Relaxed crystal structures

Li2CeI6 (P-31m), relaxed in r2SCAN+rVV10:
{"group": "P-31m", "cell": {"a": 7.361, "c": 6.9}, "sites": [["Li", "2c", "1/3", "2/3", 0], ["Ce", "1a", 0, 0, 0], ["I", "6k", 0.3364, 0, 0.2506]]}

Li2CeI2Cl4 (C2/m), relaxed in r2SCAN+rVV10:
{"group": "C2/m", "cell": {"a": 6.733, "b": 11.833, "c": 6.671, "beta": 81.55}, "sites": [["Ce", "2a", 0, 0, 0], ["Li", "4g", 0, 0.3161, 0], ["I", "4i", 0.3012, 0, 0.2854], ["Cl", "8j", 0.797, 0.1665, 0.203]]}

Li2CeBr6 (P-31m), relaxed in r2SCAN+rVV10:
{"group": "P-31m", "cell": {"a": 6.838, "c": 6.28}, "sites": [["Li", "2c", "1/3", "2/3", 0], ["Ce", "1a", 0, 0, 0], ["Br", "6k", 0.3385, 0, 0.2464]]}

Li2CeIBr5 (Cm), relaxed in r2SCAN+rVV10:
{"group": "Cm", "cell": {"a": 6.949, "b": 11.971, "c": 6.45, "beta": 90.17}, "sites": [["Ce", "2a", 0, 0, 0], ["Li", "4b", 0.0089, 0.328, 0.9975], ["I", "2a", 0.3464, 0, 0.2769], ["Br", "2a", 0.665, 0, 0.7633], ["Br", "4b", 0.8386, 0.1683, 0.2419], ["Br", "4b", 0.1731, 0.169, 0.765]]}

LiAgCeCl6 (P312), relaxed in r2SCAN+rVV10:
{"group": "P312", "cell": {"a": 6.578, "c": 5.934}, "sites": [["Ce", "1a", 0, 0, 0], ["Li", "1c", "1/3", "2/3", 0], ["Ag", "1e", "2/3", "1/3", 0], ["Cl", "6l", 0.3234, 0.9811, 0.2483]]}

LiCeBr5 (I-4), relaxed in r2SCAN+rVV10:
{"group": "I-4", "cell": {"a": 8.814, "c": 5.724}, "sites": [["Ce", "2a", 0, 0, 0], ["Li", "2c", 0, 0.5, 0.25], ["Br", "2b", 0, 0, 0.5], ["Br", "8g", 0.2944, 0.1029, 0.0129]]}

NaCeBr5 (I-4), relaxed in r2SCAN+rVV10:
{"group": "I-4", "cell": {"a": 9.164, "c": 5.747}, "sites": [["Ce", "2a", 0, 0, 0], ["Na", "2c", 0, 0.5, 0.25], ["Br", "2b", 0, 0, 0.5], ["Br", "8g", 0.277, 0.1118, 0.0377]]}

LiCeBr4F (I-4), relaxed in r2SCAN+rVV10:
{"group": "I-4", "cell": {"a": 9.461, "c": 4.489}, "sites": [["Ce", "2a", 0, 0, 0], ["Li", "2c", 0, 0.5, 0.25], ["F", "2b", 0, 0, 0.5], ["Br", "8g", 0.2783, 0.086, 0.0194]]}

Li2CeBr6 (C2/m), relaxed in r2SCAN+rVV10:
{"group": "C2/m", "cell": {"a": 6.766, "b": 11.736, "c": 6.874, "beta": 110.32}, "sites": [["Ce", "2a", 0, 0, 0], ["Li", "4h", 0, 0.1602, 0.5], ["Br", "4i", 0.2479, 0, 0.7501], ["Br", "8j", 0.241, 0.1676, 0.2615]]}

Li2CeBr4Cl2 (C2/m), relaxed in r2SCAN+rVV10:
{"group": "C2/m", "cell": {"a": 6.61, "b": 11.646, "c": 6.763, "beta": 109.68}, "sites": [["Ce", "2a", 0, 0, 0], ["Li", "4h", 0, 0.15, 0.5], ["Cl", "4i", 0.2256, 0, 0.7415], ["Br", "8j", 0.2491, 0.1674, 0.2604]]}

Li2CeBr4Cl2 (C2/m), relaxed in r2SCAN:
{"group": "C2/m", "cell": {"a": 6.855, "b": 11.775, "c": 6.834, "beta": 110.39}, "sites": [["Ce", "2a", 0, 0, 0], ["Li", "4h", 0, 0.1489, 0.5], ["Cl", "4i", 0.2168, 0, 0.7445], ["Br", "8j", 0.2405, 0.1665, 0.2621]]}
